Relaxed structures: P-6c2 BaTiSi3O9(0001) on P63mc ZnO(0001)A

2 cells of BaTiSi3O9(0001) on 8 of ZnO(0001)A, with [1-210] along [11-20]; the film is strained by −2.5% and −2.5% in the plane and +2.1% along its normal. The learned potential PET-MAD placed the film on the substrate, for up to three pairs of terminations. DFT then relaxed up to 6 Å on each side of the interface, with the rest of the substrate held and the rest of the film rigid, and the same atoms of each slab alone.

The interface (Ba8O144Si24Ti8Zn72), relaxed in r2SCAN+rVV10:
256
Lattice="6.4641 0 0 0 11.1961 0 0 0 57.6" pbc="T T F"
Zn 4.852 2.805 6.919
Zn 1.62 8.403 6.919
O 1.618 0.936 7.835
O 4.848 1.049 7.751
O 3.323 3.683 7.755
O 6.37 3.686 7.753
O 4.85 6.534 7.835
O 1.616 6.647 7.751
O 0.091 9.281 7.755
O 3.138 9.284 7.753
Zn 1.617 4.669 8.156
Zn 4.849 10.267 8.156
Zn 0.112 1.801 8.527
Zn 3.119 1.805 8.525
Zn 4.846 4.797 8.53
Zn 3.344 7.399 8.527
Zn 6.351 7.403 8.525
Zn 1.614 10.395 8.53
O 1.617 4.664 10.23
O 4.849 10.262 10.23
O 3.227 1.868 10.473
O 6.459 1.868 10.472
O 4.847 4.663 10.474
O 3.227 7.466 10.472
O 6.46 7.466 10.473
O 1.615 10.261 10.474
Zn 4.846 0.889 11.021
Zn 0.038 3.752 11.022
Zn 3.193 3.752 11.023
Zn 1.614 6.487 11.021
Zn 3.27 9.35 11.022
Zn 6.425 9.35 11.023
Zn 1.614 0.933 11.065
Zn 4.846 6.531 11.065
O 1.616 0.933 13.007
O 4.848 0.933 13.007
O 0 3.732 13.007
O 3.232 3.732 13.007
O 1.616 6.531 13.007
O 4.848 6.531 13.007
O 0 9.33 13.007
O 3.232 9.33 13.007
Zn 0 1.866 13.633
Zn 3.232 1.866 13.633
Zn 1.616 4.665 13.633
Zn 4.848 4.665 13.633
Zn 0 7.464 13.633
Zn 3.232 7.464 13.633
Zn 1.616 10.263 13.633
Zn 4.848 10.263 13.633
O 0 1.866 15.608
O 3.232 1.866 15.608
O 1.616 4.665 15.608
O 4.848 4.665 15.608
O 0 7.464 15.608
O 3.232 7.464 15.608
O 1.616 10.263 15.608
O 4.848 10.263 15.608
Zn 1.616 0.933 16.233
Zn 4.848 0.933 16.233
Zn 0 3.732 16.233
Zn 3.232 3.732 16.233
Zn 1.616 6.531 16.233
Zn 4.848 6.531 16.233
Zn 0 9.33 16.233
Zn 3.232 9.33 16.233
O 1.616 0.933 18.209
O 4.848 0.933 18.209
O 0 3.732 18.209
O 3.232 3.732 18.209
O 1.616 6.531 18.209
O 4.848 6.531 18.209
O 0 9.33 18.209
O 3.232 9.33 18.209
Zn 0 1.866 18.834
Zn 3.232 1.866 18.834
Zn 1.616 4.665 18.834
Zn 4.848 4.665 18.834
Zn 0 7.464 18.834
Zn 3.232 7.464 18.834
Zn 1.616 10.263 18.834
Zn 4.848 10.263 18.834
O 0 1.866 20.81
O 3.232 1.866 20.81
O 1.616 4.665 20.81
O 4.848 4.665 20.81
O 0 7.464 20.81
O 3.232 7.464 20.81
O 1.616 10.263 20.81
O 4.848 10.263 20.81
Zn 1.616 0.933 21.435
Zn 4.848 0.933 21.435
Zn 0 3.732 21.435
Zn 3.232 3.732 21.435
Zn 1.616 6.531 21.435
Zn 4.848 6.531 21.435
Zn 0 9.33 21.435
Zn 3.232 9.33 21.435
O 1.616 0.933 23.411
O 4.848 0.933 23.411
O 0 3.732 23.411
O 3.232 3.732 23.411
O 1.616 6.531 23.411
O 4.848 6.531 23.411
O 0 9.33 23.411
O 3.232 9.33 23.411
Zn 0 1.866 24.036
Zn 3.232 1.866 24.036
Zn 1.616 4.665 24.036
Zn 4.848 4.665 24.036
Zn 0 7.464 24.036
Zn 3.232 7.464 24.036
Zn 1.616 10.263 24.036
Zn 4.848 10.263 24.036
O 3.183 1.821 25.989
O 6.451 1.85 25.975
O 1.655 4.671 25.971
O 4.918 4.726 25.98
O 6.455 7.472 26.03
O 1.583 10.242 26.014
O 3.256 7.468 26.101
O 4.856 10.263 26.062
Zn 4.831 0.975 26.411
Zn 1.599 6.514 26.368
Zn 3.209 9.365 26.422
Zn 3.284 3.746 26.598
Zn 0.031 3.714 26.698
Zn 1.58 0.921 26.793
Zn 4.9 6.505 26.844
Zn 0.011 9.322 26.863
O 3.541 3.657 28.428
O 0.245 3.672 28.546
O 1.379 0.975 28.633
O 0.012 9.159 28.71
O 4.896 6.569 28.8
Zn 5.031 4.609 29.182
Zn 2.191 2.8 29.312
Zn 0.113 7.535 29.618
Zn 3.333 7.507 29.638
Zn 6.247 2.106 29.688
Zn 0.91 10.603 29.749
O 2.413 9.261 30.147
O 1.765 6.466 30.202
O 5.625 0.45 30.4
O 5.181 3.435 30.716
O 1.384 2.313 30.947
O 4.024 7.966 31.345
Si 2.877 9.546 31.728
Si 4.888 0.527 31.841
Si 1.364 6.247 31.79
O 0.061 7.335 31.768
O 1.794 10.969 31.768
O 3.661 1.583 31.921
O 0.73 4.769 31.932
Si 5.681 4.194 32.022
Si 2.05 1.377 32.072
O 4.68 5.497 32.055
O 4.297 10.248 32.142
Si 4.958 7.072 32.273
O 5.832 0.767 33.123
O 2.319 6.364 33.074
O 2.286 8.902 33.12
O 5.486 3.431 33.404
O 1.615 1.953 33.522
O 4.822 7.553 33.771
Ba 6.321 9.617 34.31
Ti 6.328 2.058 34.442
Ba 3.045 3.97 34.392
Ti 2.98 7.701 34.456
O 1.415 7.756 35.543
O 3.808 9.027 35.542
O 0.43 0.643 35.601
O 4.698 2.123 35.554
O 0.668 3.385 35.588
O 3.604 6.263 35.629
Si 1.316 0.602 36.924
Si 4.161 1.468 36.925
O 2.538 1.68 36.925
Si 0.264 4.171 36.925
O 5.185 4.694 36.923
O 1.259 5.47 36.922
Si 4.548 6.2 36.924
Si 0.929 7.066 36.925
O 5.77 7.278 36.925
Si 3.496 9.769 36.925
O 1.953 10.292 36.923
O 4.491 11.068 36.922
O 0.475 0.686 38.289
O 4.656 2.155 38.289
O 0.613 3.4 38.29
O 3.707 6.284 38.289
O 1.424 7.753 38.289
O 3.845 8.998 38.29
Ti 6.224 2.083 39.423
Ba 2.992 3.945 39.426
Ti 2.992 7.681 39.423
Ba 6.224 9.543 39.426
O 5.507 0.689 40.556
O 1.328 2.155 40.557
O 5.373 3.399 40.559
O 2.275 6.287 40.556
O 4.56 7.753 40.557
O 2.142 8.997 40.559
Si 4.668 0.602 41.921
Si 1.822 1.47 41.922
O 3.446 1.679 41.924
Si 5.718 4.173 41.922
O 0.798 4.693 41.921
O 4.723 5.472 41.922
Si 1.436 6.2 41.921
Si 5.054 7.069 41.922
O 0.214 7.277 41.924
Si 2.486 9.771 41.922
O 4.03 10.291 41.921
O 1.491 11.07 41.922
O 5.509 0.689 43.285
O 1.327 2.159 43.286
O 5.372 3.4 43.287
O 2.277 6.287 43.285
O 4.559 7.757 43.286
O 2.14 8.998 43.287
Ti 6.223 2.082 44.42
Ba 2.992 3.944 44.423
Ti 2.991 7.68 44.42
Ba 6.224 9.542 44.423
O 3.837 6.17 45.32
O 0.484 0.629 45.508
O 4.659 2.213 45.569
O 3.943 8.907 45.628
O 0.558 3.368 45.671
O 1.579 7.769 45.666
Si 4.549 6.291 46.748
O 5.825 7.276 46.679
Si 1.366 0.472 46.828
O 2.487 1.647 46.84
O 4.519 11.114 46.814
Si 4.103 1.477 46.873
O 2.066 10.216 46.887
Si 0.242 4.225 46.993
O 1.272 5.481 46.953
Si 0.948 7.096 46.982
Si 3.639 9.736 46.975
O 5.164 4.764 47.077
O 3.529 6.585 47.912
O 0.515 0.529 48.209
O 4.514 2.142 48.3
O 0.608 3.533 48.444
O 1.159 7.73 48.444
O 4.044 9.138 48.409
Ti 6.208 1.97 49.065
Ba 3.107 4.539 49.264
Ti 2.813 7.945 49.453
Ba 6.336 9.694 49.887
O 3.224 6.604 50.517
O 2.107 9.179 50.484
O 6.148 1.563 50.671
